Relaxed structures from a DFT study of Be on In's site at the P core of the 30° Shockley partial in InP (F-43m)

They can include metastable forms and reference structures, such as a clean host or a free molecule. Learned potentials proposed many of the starting structures, and made any amorphous part.

The defect in the dipole's cell (BeIn287P288, charge -1), relaxed in r2SCAN:
576
Lattice="22.3452 -20.4671 0.9988 21.172 20.4671 -0.9253 0 0 16.707" pbc="T T T"
P 13.006 9.777 -0.404
In 27.549 7.222 -0.257
P 27.517 9.779 -0.258
In 15.432 10.623 -0.275
In 29.911 10.655 -0.344
P 17.894 6.385 -0.225
P 25.143 6.374 -0.196
In 20.31 7.225 -0.192
P 20.285 9.782 -0.206
In 22.699 10.63 -0.203
P 15.467 13.187 -0.249
P 22.704 13.186 -0.164
In 17.891 14.04 -0.172
In 25.111 14.04 -0.202
In 25.216 3.818 -0.135
P 17.968 16.599 -0.078
P 25.14 16.594 -0.119
In 20.392 17.47 -0.057
In 15.765 0.425 0.008
In 22.93 0.413 0.025
In 27.995 -2.983 0.236
In 13.52 -2.913 0.241
P 30.53 -7.237 0.394
P 32.976 -3.745 0.369
In 11.178 -6.533 0.47
In 32.95 -6.326 0.485
P 11.231 -4.022 0.455
P 8.743 -7.272 0.615
In 6.359 -2.998 0.726
In 35.417 -2.929 0.849
P 6.43 -0.438 0.835
In 4.094 0.466 0.979
P 42.968 -0.439 1.099
In 40.573 0.426 1.168
P 4.42 3.003 1.246
P 35.62 -0.395 1.28
In 6.879 3.825 1.301
P 6.929 6.384 1.424
P 10.01 -0.609 1.543
In 35.927 3.889 1.518
P 35.969 6.441 1.557
In 9.377 7.177 1.609
P 11.904 2.932 1.742
P 33.522 3.127 1.689
In 31.146 7.293 1.701
P 31.131 9.839 1.728
In 11.797 10.664 1.665
In 14.309 3.826 1.848
P 14.248 6.386 1.768
P 28.763 6.388 1.826
P 16.656 9.788 1.826
In 26.314 10.632 1.837
In 28.825 3.826 1.888
P 21.524 6.376 1.904
In 16.669 7.228 1.853
In 23.935 7.223 1.893
P 23.906 9.781 1.882
In 19.076 10.633 1.881
P 19.096 13.193 1.92
P 26.312 13.188 1.873
In 21.511 14.047 1.934
P 31.263 -0.456 1.978
P 19.179 2.977 1.957
P 26.426 2.968 1.958
In 21.591 3.819 1.97
P 21.574 16.605 2.027
In 23.988 17.472 1.996
P 24.169 -0.442 2.111
In 12.284 0.412 2.053
In 19.308 0.425 2.121
In 26.57 0.413 2.072
P 16.902 -0.421 2.159
P 19.532 -17.48 2.299
In 21.941 -16.618 2.251
P 22.007 -14.059 2.337
In 24.426 -13.212 2.343
In 21.991 -6.39 2.34
P 21.923 -3.835 2.264
In 17.078 -2.97 2.292
In 24.336 -2.993 2.271
In 33.508 0.66 2.332
In 17.199 -13.185 2.398
P 24.445 -10.652 2.374
P 17.198 -10.631 2.425
In 19.608 -9.788 2.376
In 26.868 -9.811 2.419
P 26.856 -7.251 2.387
P 19.579 -7.233 2.358
In 14.737 -6.359 2.428
P 14.673 -3.799 2.361
P 29.232 -3.843 2.358
In 9.974 -3.064 2.43
In 31.652 -2.954 2.394
In 29.28 -6.402 2.462
P 31.733 -10.705 2.562
In 12.373 -9.801 2.561
P 12.351 -7.251 2.597
P 34.164 -7.225 2.601
In 7.54 -6.42 2.711
In 36.599 -6.402 2.827
P 7.574 -3.87 2.766
In 7.867 0.429 2.763
P 36.66 -3.841 2.919
In 39.108 -3.008 3.017
P 2.995 -0.436 3.089
P 39.373 -0.458 3.237
In 0.604 0.435 3.156
In 36.981 0.375 3.35
P 8.149 2.927 3.381
P 37.1 2.961 3.571
P 10.59 6.306 3.739
In 34.773 7.277 3.662
In 10.607 3.719 3.763
In 32.379 3.988 3.805
P 32.344 6.517 3.793
In 13.005 7.21 3.839
P 13.008 9.786 3.776
In 29.926 10.666 3.828
In 27.555 7.238 3.916
P 27.526 9.795 3.917
In 15.432 10.636 3.904
P 15.457 13.201 3.93
P 15.528 2.974 3.98
P 30.035 2.967 3.963
In 17.951 3.817 4.033
In 25.214 3.821 4.038
P 17.889 6.376 3.955
P 25.151 6.379 3.978
In 20.307 7.222 3.988
P 20.289 9.782 3.97
In 22.703 10.635 3.974
P 22.719 13.195 4.012
In 17.883 14.043 4.01
In 25.13 14.056 3.975
In 30.119 0.386 4.106
P 22.812 2.97 4.066
P 17.948 16.601 4.112
P 25.201 16.618 4.056
In 20.37 17.466 4.124
P 27.728 -0.455 4.199
P 20.558 -0.434 4.2
In 15.65 0.425 4.234
In 22.956 0.416 4.186
P 23.138 -17.473 4.336
In 25.562 -16.615 4.34
In 20.706 -2.985 4.343
P 13.211 -0.418 4.339
In 18.319 -16.624 4.396
P 25.635 -14.057 4.436
In 20.797 -13.206 4.431
P 23.205 -7.242 4.438
In 18.367 -6.385 4.446
P 18.303 -3.832 4.373
P 25.56 -3.848 4.38
In 27.981 -2.998 4.421
P 18.388 -14.059 4.474
In 28.063 -13.215 4.504
P 28.095 -10.651 4.52
P 20.811 -10.645 4.464
In 15.994 -9.778 4.52
In 23.227 -9.8 4.459
P 15.959 -7.224 4.503
In 25.626 -6.404 4.465
P 32.991 -3.733 4.543
In 13.472 -2.964 4.458
P 13.598 -10.646 4.616
In 30.527 -9.81 4.63
P 30.536 -7.233 4.569
In 11.111 -6.334 4.659
In 32.955 -6.318 4.66
P 11.05 -3.743 4.661
P 8.734 -7.249 4.791
In 6.447 -2.989 4.896
In 35.458 -2.971 5.02
P 6.766 -0.431 4.975
In 4.317 0.426 5.127
In 33.594 0.654 5.131
P 42.891 -0.44 5.286
In 40.5 0.43 5.369
P 4.455 2.982 5.414
P 35.841 -0.471 5.483
In 6.898 3.81 5.466
P 6.939 6.375 5.59
In 35.953 3.899 5.676
P 35.976 6.449 5.738
In 9.373 7.197 5.798
In 11.798 10.67 5.844
P 33.565 3.106 5.862
In 31.138 7.301 5.899
P 31.126 9.844 5.909
P 11.846 2.889 5.952
In 14.277 3.793 6.045
In 28.812 3.83 6.03
P 14.231 6.36 5.953
P 28.756 6.39 5.999
In 16.657 7.215 6.03
P 16.65 9.778 5.999
In 26.311 10.623 6.015
P 19.188 2.976 6.134
P 26.415 2.968 6.132
In 21.598 3.819 6.147
P 21.526 6.376 6.081
In 23.937 7.22 6.067
P 23.903 9.777 6.059
In 19.072 10.626 6.056
P 19.097 13.186 6.091
P 26.301 13.177 6.056
In 21.512 14.046 6.105
P 31.469 -0.384 6.18
P 21.579 16.605 6.191
In 23.991 17.48 6.153
P 16.954 -0.431 6.289
P 24.134 -0.446 6.302
In 19.349 0.424 6.272
In 26.528 0.412 6.271
In 21.929 -16.615 6.43
P 21.914 -3.835 6.449
P 19.517 -17.477 6.475
P 22.003 -14.056 6.513
In 24.42 -13.202 6.521
P 24.448 -10.643 6.55
P 19.572 -7.229 6.542
In 21.985 -6.39 6.521
P 14.697 -3.842 6.527
P 29.26 -3.823 6.531
In 17.091 -2.982 6.454
In 24.328 -2.996 6.452
In 17.204 -13.176 6.573
P 17.195 -10.62 6.608
In 19.606 -9.785 6.556
In 26.873 -9.802 6.601
P 26.867 -7.24 6.564
In 14.751 -6.396 6.6
In 29.294 -6.388 6.639
In 31.682 -2.91 6.57
In 12.119 0.402 6.574
P 31.733 -10.693 6.743
In 12.372 -9.814 6.697
P 12.354 -7.266 6.687
P 34.162 -7.221 6.779
In 7.53 -6.444 6.902
In 9.933 -3.092 6.904
In 36.596 -6.403 7.019
P 7.532 -3.898 6.99
P 36.649 -3.844 7.127
In 39.088 -2.993 7.206
P 3.017 -0.424 7.181
In 7.696 0.443 7.224
In 0.62 0.436 7.274
P 39.315 -0.44 7.459
In 36.922 0.454 7.604
P 8.101 2.962 7.588
P 9.945 -0.626 7.749
P 37.101 3.01 7.76
In 34.76 7.288 7.838
P 10.58 6.311 7.922
In 10.575 3.727 7.984
In 32.364 3.905 7.953
P 32.352 6.46 7.96
In 12.999 7.209 8.022
P 13.007 9.785 7.953
In 29.908 10.646 8.011
P 29.998 3 8.128
P 17.893 6.386 8.131
In 27.548 7.218 8.098
P 20.284 9.781 8.148
P 27.513 9.774 8.096
In 15.434 10.628 8.082
P 15.468 13.191 8.106
In 30.174 0.451 8.209
P 15.551 2.973 8.156
P 22.807 2.966 8.248
In 17.961 3.832 8.205
In 25.214 3.815 8.22
P 25.141 6.371 8.159
In 20.31 7.224 8.164
In 22.698 10.628 8.151
P 22.701 13.185 8.191
In 17.892 14.042 8.183
In 25.107 14.037 8.154
P 25.134 16.592 8.236
P 27.78 -0.438 8.342
P 17.968 16.6 8.276
In 20.393 17.471 8.296
P 20.516 -0.429 8.404
In 15.846 0.436 8.406
In 22.924 0.411 8.381
P 23.146 -17.474 8.502
In 25.573 -16.618 8.503
In 20.689 -2.981 8.526
P 13.505 -0.468 8.542
In 18.331 -16.614 8.581
P 25.637 -14.059 8.603
In 20.801 -13.202 8.609
P 20.816 -10.643 8.638
In 23.231 -9.797 8.636
P 23.212 -7.239 8.611
In 18.353 -6.38 8.629
In 25.632 -6.397 8.639
P 18.281 -3.824 8.564
P 25.573 -3.839 8.552
In 27.994 -2.984 8.588
P 18.391 -14.052 8.651
In 28.07 -13.231 8.676
P 28.095 -10.663 8.697
In 15.979 -9.776 8.705
P 15.942 -7.218 8.705
P 32.976 -3.745 8.724
In 13.549 -3.022 8.652
P 13.571 -10.622 8.795
In 30.525 -9.818 8.818
P 30.532 -7.24 8.751
In 11.177 -6.561 8.832
In 32.95 -6.327 8.841
P 11.226 -4.049 8.836
P 8.737 -7.281 8.97
In 6.353 -3.004 9.088
In 35.417 -2.929 9.203
P 6.402 -0.442 9.219
In 4.07 0.467 9.345
P 42.968 -0.438 9.451
In 40.573 0.426 9.52
P 35.621 -0.395 9.633
P 4.419 3.002 9.604
In 6.881 3.82 9.677
P 6.93 6.379 9.785
In 35.926 3.889 9.871
P 35.968 6.441 9.91
P 9.988 -0.64 9.993
P 33.521 3.127 10.042
In 9.378 7.167 10.004
In 11.796 10.66 10.027
P 11.892 2.893 10.114
P 14.24 6.372 10.128
In 31.145 7.29 10.056
P 31.13 9.836 10.083
In 14.294 3.809 10.218
In 28.825 3.825 10.241
P 28.762 6.386 10.18
In 16.662 7.22 10.211
In 23.932 7.22 10.248
P 16.652 9.781 10.181
P 23.903 9.777 10.237
In 19.072 10.629 10.236
In 26.311 10.626 10.192
P 26.306 13.181 10.227
P 31.263 -0.455 10.331
P 19.175 2.974 10.316
P 26.426 2.967 10.311
In 21.587 3.817 10.326
P 21.521 6.374 10.26
P 19.093 13.189 10.274
In 21.508 14.044 10.289
In 26.571 0.412 10.424
P 21.57 16.603 10.382
In 23.983 17.47 10.352
P 24.17 -0.443 10.463
In 19.314 0.424 10.502
In 21.94 -16.618 10.604
P 21.923 -3.836 10.616
In 24.336 -2.994 10.624
P 16.908 -0.416 10.576
In 12.257 0.382 10.61
P 19.532 -17.479 10.65
P 22.007 -14.059 10.689
In 17.198 -13.186 10.75
In 24.425 -13.212 10.697
P 24.445 -10.652 10.726
In 19.607 -9.789 10.728
P 26.855 -7.251 10.74
P 19.578 -7.234 10.71
In 21.99 -6.39 10.693
P 29.231 -3.843 10.711
In 17.082 -2.967 10.658
In 31.651 -2.954 10.747
In 33.508 0.66 10.685
P 17.197 -10.631 10.778
In 26.868 -9.811 10.774
In 14.74 -6.369 10.81
In 29.279 -6.402 10.817
P 14.684 -3.811 10.788
In 9.968 -3.103 10.826
P 31.733 -10.713 10.929
In 12.374 -9.81 10.917
P 12.354 -7.263 10.959
P 34.164 -7.228 10.957
In 7.535 -6.433 11.068
P 7.561 -3.886 11.124
In 36.598 -6.404 11.183
In 7.835 0.422 11.158
P 36.66 -3.842 11.273
In 39.107 -3.009 11.371
P 2.982 -0.438 11.454
In 0.594 0.435 11.514
P 39.373 -0.458 11.589
In 36.982 0.375 11.703
P 8.164 2.916 11.744
P 37.099 2.961 11.924
In 34.773 7.273 12.017
P 10.596 6.238 12.113
P 32.344 6.516 12.148
P 13.004 9.767 12.133
In 10.658 3.622 12.219
In 32.379 3.987 12.159
In 12.994 7.185 12.207
In 29.926 10.665 12.184
P 15.512 2.96 12.343
P 30.035 2.967 12.317
P 17.881 6.365 12.31
P 25.151 6.379 12.332
In 20.299 7.216 12.343
In 27.555 7.238 12.27
P 20.284 9.776 12.325
P 27.525 9.794 12.271
In 15.426 10.625 12.26
In 22.699 10.631 12.329
P 15.454 13.192 12.284
In 25.128 14.052 12.331
P 22.813 2.97 12.419
In 17.932 3.805 12.39
In 25.215 3.821 12.392
P 22.717 13.191 12.366
In 17.879 14.038 12.365
P 25.196 16.613 12.411
In 22.967 0.417 12.543
In 30.12 0.386 12.459
P 17.945 16.597 12.466
In 20.367 17.464 12.479
P 27.73 -0.454 12.551
P 20.575 -0.436 12.564
In 15.566 0.409 12.634
P 23.135 -17.473 12.69
In 18.319 -16.625 12.749
In 25.559 -16.615 12.697
P 18.311 -3.836 12.732
P 25.561 -3.848 12.732
In 20.711 -2.988 12.7
P 18.387 -14.061 12.826
P 25.632 -14.056 12.79
In 20.797 -13.207 12.783
P 20.81 -10.646 12.816
In 23.226 -9.8 12.811
P 23.205 -7.242 12.789
In 18.371 -6.387 12.802
In 25.626 -6.404 12.817
In 27.981 -2.997 12.773
In 28.061 -13.218 12.864
P 28.093 -10.653 12.874
In 15.997 -9.786 12.878
P 15.968 -7.236 12.872
P 30.534 -7.232 12.924
P 32.99 -3.733 12.897
In 13.455 -2.887 12.857
P 13.104 -0.349 12.943
P 13.6 -10.651 12.973
In 30.524 -9.809 12.99
In 11.115 -6.341 13.02
In 32.953 -6.319 13.015
P 11.061 -3.763 13.032
P 8.735 -7.252 13.147
In 6.443 -2.997 13.259
P 6.746 -0.442 13.347
In 35.458 -2.972 13.374
In 4.31 0.426 13.49
In 33.594 0.653 13.484
P 42.886 -0.443 13.643
In 40.496 0.429 13.724
P 35.842 -0.472 13.836
P 4.452 2.981 13.767
In 6.901 3.798 13.823
P 6.94 6.367 13.943
In 35.953 3.897 14.03
P 35.977 6.447 14.093
In 9.38 7.18 14.15
P 33.566 3.105 14.216
In 11.796 10.664 14.196
P 14.214 6.303 14.308
In 31.139 7.301 14.254
P 31.128 9.844 14.264
P 11.867 2.594 14.354
In 14.201 3.714 14.408
In 28.813 3.831 14.384
P 21.527 6.376 14.433
P 28.757 6.391 14.353
In 16.633 7.187 14.384
In 23.938 7.223 14.42
P 16.642 9.756 14.353
P 23.907 9.78 14.412
In 19.062 10.615 14.41
In 26.316 10.631 14.368
P 19.093 13.178 14.445
P 26.313 13.186 14.41
P 31.47 -0.384 14.534
P 19.188 2.976 14.486
P 26.417 2.969 14.485
In 21.597 3.82 14.499
In 21.508 14.041 14.459
P 21.577 16.601 14.545
In 23.989 17.477 14.507
P 16.959 -0.432 14.639
In 19.346 0.424 14.623
In 26.534 0.413 14.626
P 24.143 -0.446 14.657
P 19.514 -17.478 14.828
In 21.926 -16.615 14.783
P 21.92 -3.838 14.803
In 17.088 -2.979 14.806
In 24.332 -2.996 14.806
P 22.001 -14.056 14.867
In 17.206 -13.182 14.928
In 24.417 -13.201 14.875
P 24.446 -10.642 14.903
In 19.608 -9.788 14.91
P 19.577 -7.233 14.896
P 26.865 -7.239 14.917
In 21.989 -6.392 14.875
P 14.699 -3.84 14.882
P 29.259 -3.82 14.884
In 31.681 -2.909 14.923
Be 12.151 0.397 14.924
P 17.199 -10.628 14.964
In 26.871 -9.801 14.953
P 12.358 -7.27 15.045
In 14.75 -6.386 14.957
In 29.292 -6.385 14.992
P 31.732 -10.705 15.094
In 12.374 -9.815 15.053
P 34.161 -7.225 15.132
In 9.951 -2.997 15.243
In 7.542 -6.422 15.255
P 7.56 -3.876 15.346
In 36.595 -6.406 15.372
P 36.647 -3.847 15.481
P 3.011 -0.428 15.538
In 39.087 -2.994 15.56
In 0.617 0.436 15.63
In 7.786 0.418 15.56
P 39.314 -0.441 15.815
P 8.107 2.954 15.937
P 10.114 -0.516 15.984
In 36.921 0.453 15.958
P 37.1 3.01 16.115
In 34.76 7.287 16.193
In 10.608 3.668 16.269
In 32.365 3.905 16.307
P 10.588 6.271 16.258
P 32.352 6.459 16.314
In 12.994 7.198 16.362
P 15.557 2.973 16.503
P 29.999 3 16.482
P 13.387 -0.371 16.603
In 30.176 0.451 16.564
P 22.81 2.967 16.6
In 17.958 3.831 16.555
P 20.525 -0.431 16.747
P 27.782 -0.437 16.698
P 23.143 -17.474 16.855
In 18.331 -16.615 16.936
In 25.57 -16.618 16.854
P 18.286 -3.827 16.912
P 25.574 -3.839 16.908
In 20.692 -2.983 16.878
P 18.392 -14.054 17.007
P 25.635 -14.059 16.955
In 20.801 -13.203 16.964
In 28.068 -13.23 17.023
P 28.094 -10.662 17.047
P 20.817 -10.644 16.994
In 23.232 -9.797 16.991
P 15.949 -7.226 17.05
P 23.213 -7.24 16.967
In 18.357 -6.381 16.981
In 25.633 -6.396 16.993
In 15.981 -9.781 17.057
P 13.573 -10.623 17.151
In 30.523 -9.814 17.161
